Relaxed surfaces of Nb4BN2 (Cmcm)

Miller indices refer to the conventional cell with roughly a = 3.2 Å, b = 10.2 Å, c = 10.6 Å. A slab's termination, or an adsorbate's site, needn't be the most stable one. Unless it was free, the lattice is the bulk crystal's, which may come from another functional.

A (130) slab (10 B, 20 N and 40 Nb atoms), relaxed in r2SCAN with the first 22 atoms held:
70
Lattice="6.9912 0 0 0 10.5289 0 0 0 25.6604" pbc="T T F"
Nb 3.24 1.249 10.909
Nb 3.24 4.015 10.909
B 1.279 2.632 11.254
Nb 5.984 2.632 11.296
Nb 6.781 7.897 12.04
B 4.495 7.897 12.081
Nb 2.534 6.514 12.427
Nb 2.534 9.28 12.427
N 0.396 5.967 12.606
N 0.396 9.827 12.606
Nb 5.297 0 12.83
Nb 5.297 5.264 12.83
N 3.207 0.702 13.055
N 3.207 4.562 13.055
Nb 1.068 1.249 13.234
Nb 1.068 4.015 13.234
Nb 3.813 2.632 13.621
B 6.099 2.632 13.579
B 2.323 7.897 14.406
Nb 4.61 7.897 14.365
Nb 0.363 6.514 14.752
Nb 0.363 9.28 14.752
B 1.887 7.897 7.517
Nb 4.195 7.897 7.571
N 4.726 5.904 7.85
Nb 6.863 6.52 7.881
Nb 6.863 9.274 7.881
N 4.726 9.889 7.85
N 0.615 0.727 8.241
N 0.615 4.538 8.241
Nb 2.63 5.346 8.301
Nb 2.63 10.448 8.301
Nb 5.482 1.162 8.712
Nb 5.482 4.103 8.712
B 3.533 2.632 8.811
Nb 1.166 2.632 8.931
B 6.671 7.897 9.746
Nb 1.977 7.897 9.786
Nb 4.713 6.501 10.088
Nb 4.713 9.293 10.088
N 2.584 5.958 10.281
N 2.584 9.836 10.281
Nb 0.47 0.028 10.489
Nb 0.47 5.236 10.489
N 5.36 0.706 10.762
N 5.36 4.558 10.762
N 5.233 5.97 14.898
N 5.233 9.823 14.898
Nb 3.133 5.293 15.172
Nb 3.133 10.501 15.172
N 1.018 0.693 15.379
N 1.018 4.571 15.379
Nb 5.881 1.236 15.572
Nb 5.881 4.028 15.572
Nb 1.626 2.632 15.875
B 3.923 2.632 15.914
Nb 2.436 7.897 16.73
B 0.069 7.897 16.85
Nb 5.111 6.426 16.948
Nb 5.111 9.367 16.948
Nb 0.973 0.081 17.359
Nb 0.973 5.183 17.359
N 2.988 5.991 17.42
N 2.988 9.802 17.42
N 5.867 0.64 17.81
Nb 3.73 1.255 17.78
Nb 3.73 4.009 17.78
N 5.867 4.625 17.81
B 1.715 2.632 18.143
Nb 6.398 2.632 18.09

A (012) slab (10 B, 20 N and 40 Nb atoms), relaxed in r2SCAN with the first 20 atoms held:
70
Lattice="3.1812 0 0 0 22.9903 0 0 0 26.3124" pbc="T T F"
Nb 1.591 5.952 11.066
B 0 17.938 11.319
N 1.591 14.857 11.902
N 0 12.115 12.07
B 1.591 9.034 12.654
Nb 0 21.02 12.906
Nb 0 1.188 12.977
Nb 1.591 18.369 13.096
N 1.591 2.719 13.151
Nb 0 4.262 13.156
N 1.591 5.805 13.161
Nb 1.591 13.146 13.216
Nb 0 15.757 13.156
Nb 0 7.337 13.335
Nb 0 10.494 13.406
B 1.591 22.48 13.659
N 0 19.399 14.242
N 1.591 16.657 14.41
B 0 13.576 14.994
Nb 1.591 2.572 15.246
N 0 3.042 7.608
Nb 1.591 3.979 8.343
Nb 0 11.965 8.288
Nb 1.591 9.334 8.414
Nb 0 15.159 8.394
N 1.591 16.594 8.366
N 1.591 19.593 8.485
B 1.591 22.797 8.506
Nb 0 6.617 8.687
Nb 0 21.176 8.712
Nb 0 1.356 8.772
Nb 0 18.063 8.753
B 1.591 13.32 9.042
N 0 10.341 9.486
N 1.591 7.604 9.676
B 0 4.522 10.262
Nb 1.591 16.461 10.592
Nb 0 13.863 10.741
Nb 1.591 19.62 10.677
N 0 1.267 10.847
Nb 0 8.612 10.791
Nb 1.591 11.235 10.782
N 0 21.185 10.775
Nb 1.591 22.715 10.915
Nb 1.591 2.872 10.977
Nb 1.591 5.652 15.335
Nb 1.591 8.799 15.398
N 0 7.257 15.465
N 0 10.33 15.537
Nb 1.591 20.28 15.531
Nb 0 22.903 15.522
Nb 1.591 11.894 15.635
Nb 0 17.651 15.572
Nb 1.591 15.054 15.721
B 0 4.002 16.051
N 1.591 0.92 16.637
N 0 21.174 16.826
B 1.591 18.195 17.271
Nb 0 7.168 17.54
Nb 0 1.908 17.625
Nb 0 10.339 17.601
Nb 0 13.451 17.559
B 1.591 8.718 17.806
N 1.591 11.921 17.827
N 1.591 14.921 17.946
Nb 0 16.356 17.918
Nb 1.591 22.181 17.898
Nb 1.591 4.546 17.969
Nb 0 19.55 18.025
N 0 5.482 18.705

A (131) slab (10 B, 20 N and 40 Nb atoms), relaxed in r2SCAN with the first 27 atoms held:
70
Lattice="6.9912 0 0 2.1714 10.7826 0 0 0 25.8637" pbc="T T F"
Nb 7.468 8.777 11
N 5.378 9.415 11.37
Nb 3.24 9.91 11.663
Nb 6.781 5.876 11.931
Nb 2.534 4.442 12.01
B 4.495 5.867 11.971
Nb 5.297 3.135 12.135
N 7.387 3.87 12.067
N 3.207 2.401 12.202
Nb 3.813 0.395 12.339
B 6.099 0.404 12.299
Nb 1.068 1.829 12.259
Nb 2.534 7.143 12.606
N 7.387 7.639 12.899
Nb 5.297 8.276 13.27
N 3.207 8.913 13.64
Nb 8.059 9.409 13.933
B 2.323 5.366 14.241
Nb 4.61 5.375 14.201
N 5.215 3.368 14.337
Nb 7.354 3.941 14.28
Nb 3.125 2.634 14.405
Nb 5.888 1.327 14.53
N 1.035 1.9 14.473
Nb 3.813 10.676 14.609
B 6.099 10.685 14.569
Nb 7.354 6.642 14.877
N 4.655 4.836 7.412
B 1.822 6.615 7.437
N 7.53 3.418 7.488
Nb 6.792 5.394 7.645
Nb 4.107 6.827 7.554
Nb 2.562 4.209 7.717
B 3.364 1.829 7.764
Nb 1.213 1.528 7.869
Nb 5.355 2.919 7.9
Nb 6.842 8.12 8.134
N 4.727 8.682 8.225
Nb 2.713 9.38 8.853
N 7.565 9.857 9.016
Nb 5.449 10.399 9.34
Nb 4.729 4.947 9.719
Nb 1.962 6.366 9.712
B 6.656 6.544 9.734
N 2.576 4.361 9.789
Nb 7.456 3.524 9.863
Nb 5.959 0.828 10.023
B 1.268 0.865 10.011
Nb 3.221 2.321 10.017
N 5.339 2.871 9.99
Nb 4.688 7.697 10.321
N 2.567 8.176 10.603
N 5.237 7.185 15.128
Nb 3.099 7.697 15.489
N 7.92 8.432 15.914
Nb 5.778 9.002 16.293
Nb 5.115 3.4 16.415
Nb 2.42 4.87 16.509
Nb 1.024 2.03 16.56
Nb 3.803 0.904 16.682
B 7.075 4.953 16.675
N 5.923 1.451 16.844
N 3.007 2.892 16.757
Nb 8.64 10.207 16.803
Nb 5.039 6.181 16.958
B 3.925 10.497 17.007
N 2.936 6.631 17.586
Nb 7.807 7.204 17.567
N 5.763 7.789 18.07
Nb 3.761 8.439 18.163

A (023) slab (16 B, 32 N and 64 Nb atoms), relaxed in r2SCAN with the first 46 atoms held:
112
Lattice="6.3625 0 0 1.5906 18.596 0 0 0 26.3516" pbc="T T F"
Nb 1.591 9.607 11.165
Nb 4.772 9.607 11.165
N 3.181 11.104 11.53
N 6.362 11.104 11.53
N 3.181 1.966 11.64
N 6.362 1.966 11.64
B 3.181 7.837 11.627
B 6.362 7.837 11.627
Nb 1.591 12.635 11.729
Nb 4.772 12.635 11.729
N 1.591 4.707 11.819
N 4.772 4.707 11.819
B 3.181 17.432 11.831
B 6.362 17.432 11.831
N 3.181 14.165 11.929
N 6.362 14.165 11.929
Nb 1.591 15.662 12.294
Nb 4.772 15.662 12.294
Nb 3.181 0.19 12.761
Nb 6.362 0.19 12.761
Nb 1.591 2.844 12.906
Nb 4.772 2.844 12.906
Nb 3.181 5.442 13.176
Nb 6.362 5.442 13.176
Nb 1.591 8.041 13.445
Nb 4.772 8.041 13.445
Nb 3.181 10.695 13.59
Nb 6.362 10.695 13.59
Nb 3.181 13.818 14.058
Nb 6.362 13.818 14.058
N 1.591 15.316 14.423
N 4.772 15.316 14.423
N 1.591 6.177 14.533
N 4.772 6.177 14.533
B 1.591 12.049 14.52
B 4.772 12.049 14.52
Nb 3.181 16.846 14.622
Nb 6.362 16.846 14.622
B 3.181 3.047 14.724
B 6.362 3.047 14.724
N 3.181 8.919 14.712
N 6.362 8.919 14.712
N 1.591 18.376 14.821
N 4.772 18.376 14.821
Nb 1.591 1.278 15.186
Nb 4.772 1.278 15.186
Nb 1.591 15.699 7.716
Nb 6.362 2.408 7.829
Nb 3.094 18.285 7.811
Nb 6.447 18.292 7.811
Nb 3.181 2.3 7.88
Nb 3.181 5.442 8.369
Nb 6.362 5.459 8.357
N 1.595 6.871 8.518
N 4.767 6.874 8.515
N 3.259 16.31 8.638
N 6.29 16.315 8.641
B 1.596 3.548 8.82
B 4.767 3.552 8.814
N 3.18 0.51 8.858
N 6.363 0.642 8.873
N 1.59 9.834 9.002
N 4.771 9.849 9.009
Nb 3.181 8.284 9.081
Nb 6.363 8.284 9.079
B 1.591 13.077 9.276
Nb 3.171 11.404 9.432
Nb 6.371 11.404 9.432
B 4.773 13.024 9.403
Nb 3.208 14.543 9.884
Nb 6.335 14.542 9.884
Nb 1.593 17.235 9.932
Nb 4.77 17.167 9.864
Nb 1.59 1.3 10.222
Nb 4.773 1.289 10.23
Nb 6.363 3.882 10.55
Nb 3.181 3.866 10.559
Nb 1.59 6.465 10.711
Nb 4.772 6.465 10.711
Nb 1.591 4.42 15.64
Nb 4.772 4.419 15.641
Nb 3.181 7.003 15.802
Nb 6.362 7.019 15.793
Nb 1.591 9.584 16.129
Nb 4.77 9.595 16.122
Nb 3.178 12.245 16.419
Nb 6.364 12.314 16.487
Nb 1.564 14.938 16.468
Nb 4.8 14.939 16.467
B 6.361 16.457 16.949
Nb 1.601 18.077 16.919
Nb 4.763 18.077 16.92
B 3.181 16.403 17.075
N 4.772 1.036 17.343
N 1.591 1.051 17.349
Nb 3.181 2.601 17.273
Nb 6.363 2.601 17.271
B 1.586 7.337 17.532
B 4.777 7.333 17.537
N 3.181 10.243 17.478
N 6.364 10.375 17.494
N 1.513 13.171 17.714
N 4.845 13.165 17.711
N 1.587 4.014 17.834
N 4.777 4.011 17.837
Nb 3.182 5.425 17.995
Nb 6.362 5.442 17.983
Nb 3.182 8.476 18.523
Nb 6.363 8.584 18.472
Nb 1.678 11.195 18.541
Nb 4.688 11.189 18.541
Nb 3.181 13.782 18.636
